Relaxed surfaces of Na2NiCoO4 (P2/m)

Miller indices refer to the conventional cell with roughly a = 5.1 Å, b = 2.9 Å, c = 5.5 Å, beta = 109.1°. A slab's termination, or an adsorbate's site, needn't be the most stable one. Unless it was free, the lattice is the bulk crystal's, which may come from another functional.

A (111) slab (5 Co, 10 Na, 5 Ni and 20 O atoms, net moment 5 μB), relaxed in r2SCAN:
40
Lattice="5.8759 0 0 -0.1738 6.1846 0 0 0 23.5513" pbc="T T F"
Na 4.357 1.434 7.336
Na 1.428 1.422 7.403
O -0.138 5.741 7.413
O 2.791 5.727 7.375
Ni 1.342 4.536 7.612
O 2.803 3.258 7.734
O 5.762 3.272 7.728
Co 4.272 4.557 7.672
O 4.2 4.476 9.543
Na 2.938 0.052 9.638
O 1.36 4.335 9.615
Na 0.002 0.062 9.662
O 4.334 1.886 9.7
Ni -0.078 3.099 9.656
Co 2.85 3.112 9.674
O 1.501 1.754 9.839
O -0.046 2.95 11.595
O 2.869 3.03 11.585
Co 1.449 1.721 11.776
Ni 4.387 1.721 11.776
Na 1.362 4.813 11.776
Na 4.3 4.813 11.776
O 0.03 0.412 11.966
O 2.945 0.492 11.956
O 1.398 1.688 13.713
Co 0.049 0.331 13.878
Ni 2.977 0.343 13.895
O 4.44 1.556 13.852
Na -0.039 3.39 13.913
Na 2.897 3.38 13.889
O 1.365 5.291 13.936
O 4.4 5.151 14.008
O 0.095 0.184 15.817
O 3.012 0.17 15.823
Ni 1.383 5.09 15.939
Co 4.329 5.07 15.879
Na 1.47 2.021 16.148
O 2.863 3.886 16.139
Na 4.418 2.008 16.215
O -0.067 3.9 16.176

A (10-1) slab (3 Co, 6 Na, 3 Ni and 12 O atoms, net moment 3 μB), relaxed in r2SCAN with the first 8 atoms held:
24
Lattice="2.87 0 0 0 6.1495 0 0 0 25.9065" pbc="T T F"
O 1.435 1.591 11.725
Co 0 0.305 11.786
Na 0 3.38 11.786
O 1.435 5.169 11.848
O 0 0.185 13.706
Na 1.435 1.995 13.944
Ni 1.435 5.07 13.944
O 0 3.805 14.182
Na 0 0.016 7.21
O 1.435 4.318 7.373
O 1.435 1.819 7.525
Co 0 3.091 7.569
O 0 2.967 9.454
Ni 1.435 1.688 9.639
Na 1.435 4.813 9.591
O 0 0.43 9.869
Na 0 0.565 16.112
O 1.435 2.398 16.139
Co 0 3.677 16.097
O 1.435 4.949 16.067
O 0 3.507 18.022
Ni 1.435 2.238 18.153
O 0 1.041 18.397
Na 1.435 5.337 18.416
